Relaxed structures: P4/mmm TiAlN2(110) [rock salt (100)] on Pnma YF3(010)

3 cells of TiAlN2(110) on 2 of YF3(010), with [001] along [001]; the film is strained by +3.2% and +2.7% in the plane and −1.3% along its normal. The learned potential PET-MAD placed the film on the substrate, for up to three pairs of terminations. DFT then relaxed up to 6 Å on each side of the interface, with the rest of the substrate held and the rest of the film rigid, and the same atoms of each slab alone.

The interface (18 Al, 72 F, 36 N, 18 Ti and 24 Y atoms), relaxed in r2SCAN+rVV10:
168
Lattice="4.3396 0 0 0 12.7395 0 0 0 46.08" pbc="T T F"
F 3.741 1.006 7.111
F 2.769 4.191 7.111
F 3.741 7.376 7.111
F 2.769 10.561 7.111
F 1.725 0.131 8.335
F 0.448 3.318 8.335
F 1.725 6.501 8.335
F 0.448 9.688 8.335
Y 2.512 2.375 8.379
Y 3.999 5.559 8.378
Y 2.512 8.745 8.379
Y 3.999 11.929 8.378
F 3.79 1.052 9.695
F 2.72 4.237 9.697
F 3.79 7.422 9.695
F 2.72 10.607 9.697
F 1.651 2.14 10.53
F 0.52 5.327 10.53
F 1.651 8.51 10.53
F 0.52 11.697 10.53
Y 0.273 0.836 11.822
F 3.97 3.051 11.831
Y 1.893 4.021 11.822
F 2.541 6.234 11.831
Y 0.273 7.206 11.822
F 3.97 9.421 11.831
Y 1.893 10.391 11.822
F 2.541 12.603 11.831
F 1.659 2.127 13.11
F 0.511 5.311 13.11
F 1.659 8.496 13.11
F 0.511 11.681 13.11
F 3.829 1.058 13.973
F 2.68 4.243 13.973
F 3.829 7.428 13.973
F 2.68 10.613 13.973
F 1.801 0.134 15.25
Y 2.441 2.351 15.25
F 0.369 3.319 15.25
Y 4.068 5.535 15.25
F 1.801 6.504 15.25
Y 2.441 8.72 15.25
F 0.369 9.689 15.25
Y 4.068 11.905 15.25
F 3.829 1.058 16.528
F 2.68 4.243 16.528
F 3.829 7.428 16.528
F 2.68 10.613 16.528
F 1.659 2.127 17.39
F 0.511 5.311 17.39
F 1.659 8.496 17.39
F 0.511 11.681 17.39
Y 0.272 0.834 18.668
F 3.97 3.051 18.668
Y 1.898 4.019 18.668
F 2.539 6.236 18.668
Y 0.272 7.204 18.668
F 3.97 9.42 18.668
Y 1.898 10.389 18.668
F 2.539 12.605 18.668
F 1.659 2.127 19.945
F 0.511 5.311 19.945
F 1.659 8.496 19.945
F 0.511 11.681 19.945
F 3.829 1.058 20.808
F 2.68 4.243 20.808
F 3.829 7.428 20.808
F 2.68 10.613 20.808
Y 2.461 8.736 22.046
F 0.415 9.702 22.04
F 1.835 0.131 22.147
Y 2.442 2.366 22.123
F 0.374 3.302 22.075
Y 4.055 5.487 22.107
Y 4.089 11.896 22.087
F 1.799 6.493 22.16
F 3.901 7.468 23.266
F 3.928 1.064 23.364
F 2.689 4.197 23.367
F 2.801 10.57 23.373
F 1.764 8.566 24.228
F 0.672 11.584 24.228
F 1.729 2.196 24.329
F 0.282 5.202 24.369
F 2.375 6.278 25.315
Y 0.317 7.252 25.292
F 2.846 12.442 25.346
Y 0.596 0.726 25.361
F 4.063 9.484 25.584
Y 2.021 10.338 25.618
Y 3.205 4.166 25.995
F 3.475 1.992 26.308
F 1.149 3.744 26.652
F 4.174 5.904 26.827
F 1.547 8.297 26.819
F 1.029 11.955 26.864
N 3.382 3.843 28.453
N 3.558 8.104 28.627
N 3.407 12.279 28.599
N 1.271 1.644 28.699
Ti 3.442 1.615 28.713
Al 1.321 3.835 28.682
Al 1.339 8.107 28.724
Al 1.349 12.241 28.735
N 1.374 5.985 28.843
Ti 3.495 6.047 28.801
N 1.317 10.174 28.82
Ti 3.539 10.176 28.821
Al 1.29 1.685 30.685
N 3.467 1.701 30.68
N 1.302 3.79 30.707
Ti 3.469 3.812 30.666
N 3.518 5.926 30.746
Ti 3.5 8.042 30.735
N 3.475 10.191 30.747
Ti 3.474 12.337 30.704
Al 1.325 5.951 30.754
N 1.337 8.074 30.784
Al 1.338 10.172 30.767
N 1.302 12.315 30.756
Ti 3.478 1.681 32.707
Al 1.312 3.794 32.744
N 3.479 3.806 32.738
Ti 3.495 5.94 32.738
N 1.309 1.692 32.752
N 1.322 5.926 32.766
Al 1.32 8.066 32.772
N 3.501 8.066 32.782
N 1.316 10.191 32.781
Ti 3.491 10.192 32.751
Al 1.309 12.319 32.759
N 3.482 12.308 32.765
Al 1.322 1.69 34.785
N 3.48 1.692 34.789
N 1.315 3.813 34.795
Ti 3.486 3.814 34.802
Al 1.322 5.937 34.785
N 3.48 5.939 34.789
N 1.315 8.059 34.795
Ti 3.486 8.061 34.802
Al 1.322 10.183 34.785
N 3.48 10.185 34.789
N 1.315 12.306 34.795
Ti 3.486 12.307 34.802
N 1.315 1.689 36.792
Ti 3.487 1.689 36.804
Al 1.317 3.813 36.81
N 3.481 3.813 36.845
N 1.315 5.935 36.792
Ti 3.487 5.936 36.804
Al 1.317 8.06 36.81
N 3.481 8.06 36.845
N 1.315 10.182 36.792
Ti 3.487 10.182 36.804
Al 1.317 12.306 36.81
N 3.481 12.306 36.845
Al 1.32 1.691 38.772
N 1.311 3.813 38.786
Ti 3.487 3.812 38.782
Al 1.32 5.938 38.772
N 1.311 8.06 38.786
Ti 3.487 8.059 38.782
Al 1.32 10.184 38.772
N 1.311 12.306 38.786
Ti 3.487 12.305 38.782
N 3.478 1.691 38.973
N 3.478 5.938 38.973
N 3.478 10.184 38.973

The strained slab of P4/mmm TiAlN2(110) [rock salt (100)] alone (18 Al, 36 N and 18 Ti atoms), relaxed in r2SCAN+rVV10:
72
Lattice="4.3396 0 0 0 12.7395 0 0 0 24" pbc="T T F"
N 3.509 3.764 6.775
N 3.511 8.011 6.775
N 3.506 12.257 6.775
N 1.344 1.641 6.985
Ti 3.515 1.641 6.984
Al 1.352 3.764 6.999
N 1.345 5.887 6.985
Ti 3.515 5.887 6.984
Al 1.35 8.011 6.999
N 1.345 10.134 6.985
Ti 3.515 10.134 6.984
Al 1.356 12.257 6.999
N 3.516 1.641 8.925
Ti 3.516 3.764 8.927
N 3.515 5.888 8.925
Ti 3.516 8.011 8.927
N 3.516 10.134 8.925
Ti 3.517 12.257 8.927
Al 1.344 1.641 8.957
N 1.345 3.764 8.972
Al 1.345 5.888 8.957
N 1.345 8.011 8.972
Al 1.345 10.134 8.957
N 1.346 12.257 8.972
Ti 3.516 1.641 10.941
Ti 3.516 5.888 10.941
Ti 3.516 10.134 10.941
N 1.345 1.641 10.977
Al 1.346 3.764 10.984
N 3.515 3.765 10.982
N 1.345 5.887 10.977
Al 1.346 8.011 10.984
N 3.515 8.011 10.982
N 1.345 10.134 10.977
Al 1.346 12.257 10.984
N 3.515 12.258 10.982
Al 1.352 1.641 13.001
N 3.51 1.643 13.005
N 1.345 3.764 13.011
Ti 3.516 3.765 13.018
Al 1.352 5.887 13.001
N 3.51 5.889 13.005
N 1.345 8.01 13.011
Ti 3.516 8.011 13.018
Al 1.352 10.134 13.001
N 3.51 10.136 13.005
N 1.345 12.257 13.011
Ti 3.516 12.258 13.018
N 1.345 1.639 15.008
Ti 3.517 1.64 15.021
Al 1.347 3.764 15.026
N 1.345 5.886 15.008
Ti 3.517 5.886 15.021
Al 1.347 8.011 15.026
N 1.345 10.132 15.008
Ti 3.517 10.133 15.021
Al 1.347 12.257 15.026
N 3.511 3.764 15.062
N 3.511 8.01 15.062
N 3.511 12.257 15.062
Al 1.35 1.642 16.988
N 1.341 3.764 17.003
Ti 3.517 3.763 16.998
Al 1.35 5.888 16.988
N 1.341 8.01 17.003
Ti 3.517 8.009 16.998
Al 1.35 10.135 16.988
N 1.341 12.257 17.003
Ti 3.517 12.256 16.998
N 3.508 1.642 17.19
N 3.508 5.888 17.19
N 3.508 10.135 17.19
